Relaxed structures from a DFT study of the reaction O-H* + AlMe2(OiPr) → O-AlMe(OiPr)* + CH4 (first ligand exchange) on hydroxylated monoclinic ZrO2(001), with 7.5 bridging OH per nm²

They can include metastable forms and reference structures, such as a clean host or a free molecule. Learned potentials proposed many of the starting structures, and made any amorphous part.

A slab (AlC4H25O73Zr32), relaxed in r2SCAN+rVV10 with the first 36 atoms held:
135
Lattice="10.2553 0 0 0 10.4642 0 0 0 27.5" pbc="T T F"
H 3.344 1.965 6.001
H 8.471 1.965 6.001
H 3.344 7.197 6
H 8.47 7.197 6.002
O 3.894 1.322 6.456
O 9.021 1.323 6.457
O 3.894 6.554 6.456
O 9.021 6.554 6.456
H 0.603 0.282 6.557
H 5.73 0.278 6.562
H 0.602 5.511 6.561
H 5.73 5.51 6.561
O 4.349 3.903 6.783
O 9.478 3.904 6.783
O 4.349 9.136 6.783
O 9.477 9.136 6.783
O 1.222 0.825 7.076
O 6.349 0.824 7.078
O 1.222 6.057 7.077
O 6.349 6.056 7.077
Zr 3.026 5.014 7.702
Zr 8.153 5.014 7.702
Zr 3.026 10.246 7.702
Zr 8.154 10.246 7.702
Zr 5.121 2.435 7.93
Zr 10.249 2.435 7.93
Zr 5.122 7.667 7.93
Zr 10.249 7.667 7.93
O 1.74 3.493 8.247
O 6.868 3.492 8.246
O 1.74 8.725 8.247
O 6.868 8.724 8.246
O 3.649 1.244 9.036
O 8.777 1.244 9.037
O 3.649 6.476 9.036
O 8.777 6.476 9.036
O 4.072 3.926 9.343
O 9.194 3.924 9.343
O 4.068 9.156 9.336
O 9.197 9.155 9.334
O 0.865 1.634 9.836
O 5.988 1.642 9.843
O 0.863 6.866 9.836
O 5.988 6.871 9.853
Zr 2.497 2.798 10.238
Zr 7.618 2.807 10.247
Zr 2.495 8.029 10.235
Zr 7.627 8.033 10.24
Zr 4.758 0.224 10.669
Zr 9.884 0.226 10.672
Zr 4.77 5.451 10.688
Zr 9.885 5.456 10.673
O 1.314 4.282 10.99
O 6.447 4.286 11.012
O 1.304 9.504 10.995
O 6.436 9.512 10.988
O 3.19 1.336 11.62
O 8.311 1.342 11.628
O 3.191 6.571 11.635
O 8.315 6.566 11.635
O 3.66 3.876 11.929
O 8.791 3.889 11.94
O 3.654 9.114 11.914
O 8.783 9.109 11.912
O 0.402 0.937 12.546
O 0.42 6.171 12.543
O 5.532 0.926 12.556
O 5.522 6.147 12.599
Zr 2.087 4.987 12.868
Zr 7.244 5.001 12.924
Zr 2.085 10.234 12.866
Zr 7.219 10.218 12.868
Zr 4.364 2.415 13.31
Zr 9.462 2.425 13.313
Zr 9.46 7.633 13.31
Zr 4.335 7.666 13.299
O 0.894 3.537 13.667
O 6.026 3.547 13.694
O 0.856 8.81 13.71
O 5.988 8.785 13.68
O 2.791 1.284 14.206
O 7.885 1.294 14.218
O 2.75 6.529 14.244
O 7.902 6.541 14.241
O 3.232 3.978 14.514
O 3.193 9.212 14.493
O 8.327 9.208 14.483
O 8.374 3.984 14.562
O 10.226 1.69 15.27
O 5.087 1.758 15.325
O 5.017 7.028 15.339
O 10.225 6.972 15.265
Zr 1.676 2.774 15.59
Zr 6.868 2.785 15.616
Zr 1.686 8.026 15.573
Zr 6.839 7.993 15.603
Zr 3.807 0.225 15.85
Zr 8.924 0.199 15.835
Zr 3.839 5.441 15.804
Zr 9 5.456 16.043
O 0.548 4.284 16.428
O 5.619 4.454 16.377
O 0.508 9.642 16.432
O 5.635 9.659 16.43
O 2.483 1.329 16.786
O 7.6 1.283 16.781
H 6.258 5.111 16.751
O 7.423 6.472 16.755
O 2.374 6.44 16.853
H 1.129 10.225 16.907
H 6.261 10.259 16.879
O 2.951 9.067 17.043
O 8.112 9.07 17.045
O 8.023 3.844 17.137
O 2.926 3.956 17.115
H 8.726 8.47 17.479
H 8.537 3.192 17.619
H 3.506 8.473 17.554
H 3.399 3.361 17.703
Al 1.37 5.203 17.78
O 9.984 6.071 17.93
H 8.448 7.171 18.69
H 0.318 8.471 18.902
C 9.356 6.69 19.067
C 1.94 4.713 19.604
H 8.194 4.957 19.568
H 3.03 4.793 19.684
C 0.016 7.746 19.663
H 1.704 3.658 19.796
C 8.882 5.644 20.063
H 0.919 7.301 20.082
H 1.527 5.274 20.442
H 9.712 5.076 20.481
H 9.754 8.285 20.459
H 8.349 6.13 20.884

A slab (AlC4H25O73Zr32), relaxed in r2SCAN+rVV10 with the first 36 atoms held:
135
Lattice="10.2553 0 0 0 10.4642 0 0 0 27.5" pbc="T T F"
H 3.344 1.965 6.001
H 8.471 1.965 6.001
H 3.344 7.197 6
H 8.47 7.197 6.002
O 3.894 1.322 6.456
O 9.021 1.323 6.457
O 3.893 6.554 6.456
O 9.021 6.554 6.457
H 0.603 0.282 6.557
H 5.73 0.278 6.562
H 0.602 5.511 6.561
H 5.73 5.51 6.561
O 4.349 3.903 6.783
O 9.478 3.904 6.783
O 4.349 9.136 6.783
O 9.477 9.136 6.783
O 1.222 0.825 7.076
O 6.349 0.824 7.077
O 1.222 6.057 7.077
O 6.349 6.056 7.077
Zr 3.026 5.014 7.702
Zr 8.153 5.014 7.702
Zr 3.026 10.246 7.702
Zr 8.154 10.246 7.702
Zr 5.121 2.435 7.93
Zr 10.249 2.435 7.93
Zr 5.122 7.667 7.93
Zr 10.249 7.667 7.93
O 1.74 3.493 8.247
O 6.868 3.492 8.246
O 1.74 8.725 8.247
O 6.868 8.724 8.246
O 3.649 1.244 9.036
O 8.777 1.244 9.037
O 3.649 6.476 9.036
O 8.777 6.476 9.037
O 4.068 3.922 9.338
O 9.198 3.925 9.325
O 4.074 9.159 9.336
O 9.189 9.154 9.355
O 0.857 1.637 9.849
O 5.992 1.635 9.837
O 0.866 6.872 9.831
O 5.991 6.869 9.845
Zr 2.499 2.795 10.241
Zr 7.626 2.802 10.231
Zr 2.499 8.033 10.232
Zr 7.615 8.037 10.257
Zr 4.771 0.225 10.677
Zr 9.881 0.222 10.683
Zr 4.753 5.453 10.674
Zr 9.888 5.461 10.664
O 1.314 4.285 10.98
O 6.423 4.264 11.002
O 1.311 9.514 10.984
O 6.452 9.525 11.009
O 3.201 1.333 11.629
O 8.309 1.343 11.64
O 3.187 6.573 11.621
O 8.31 6.568 11.641
O 3.655 3.878 11.928
O 8.787 3.882 11.875
O 3.669 9.111 11.912
O 8.779 9.117 11.984
O 0.405 6.168 12.541
O 0.402 0.926 12.557
O 5.555 0.943 12.57
O 5.528 6.168 12.551
Zr 2.087 4.99 12.864
Zr 7.224 5.007 12.859
Zr 2.083 10.215 12.861
Zr 7.235 10.231 12.92
Zr 4.346 2.411 13.328
Zr 9.469 2.442 13.276
Zr 4.356 7.66 13.294
Zr 9.467 7.616 13.36
O 0.876 3.558 13.665
O 5.968 3.614 13.74
O 0.858 8.786 13.669
O 6.046 8.765 13.67
O 2.733 1.293 14.208
O 2.787 6.518 14.206
O 7.93 1.303 14.274
O 7.846 6.516 14.262
O 8.363 3.981 14.401
O 3.198 3.976 14.517
O 3.204 9.195 14.477
O 8.366 9.215 14.669
O 5.04 1.747 15.298
O 10.222 1.771 15.288
O 10.233 6.926 15.267
O 5.089 6.981 15.324
Zr 1.721 2.819 15.617
Zr 6.849 2.847 15.582
Zr 1.712 7.954 15.553
Zr 6.814 8.004 15.636
Zr 3.743 0.23 15.827
Zr 9.06 0.285 15.896
Zr 3.799 5.443 15.863
Zr 8.867 5.36 15.913
O 5.553 9.653 16.334
O 0.495 4.436 16.415
O 0.478 9.543 16.363
O 5.525 4.378 16.498
H 6.177 10.414 16.456
O 7.314 1.111 16.786
O 2.471 1.375 16.787
O 2.474 6.548 16.787
O 7.701 6.693 16.85
O 7.967 3.856 16.882
H 1.106 5.039 16.879
O 2.91 3.923 17.114
H 6.193 4.813 17.052
O 2.883 9.144 17.079
H 1.034 9.94 17.052
O 7.912 9.234 17.417
H 3.495 3.267 17.501
H 3.418 8.496 17.544
H 8.381 8.459 17.754
O 9.412 0.807 18.117
Al 7.709 0.358 18.35
H 1.18 0.803 18.449
H 0.273 3.05 18.86
C 0.26 0.907 19.032
C 0.249 2.293 19.645
H 0.178 9.279 19.577
H 5.571 0.291 19.691
C 6.621 0.479 19.939
C 0.184 10.259 20.062
H 9.597 2.442 20.238
H 1.115 2.434 20.295
H 6.674 1.476 20.385
H 6.897 10.222 20.712
H 1.046 10.296 20.73
H 9.537 10.357 20.675
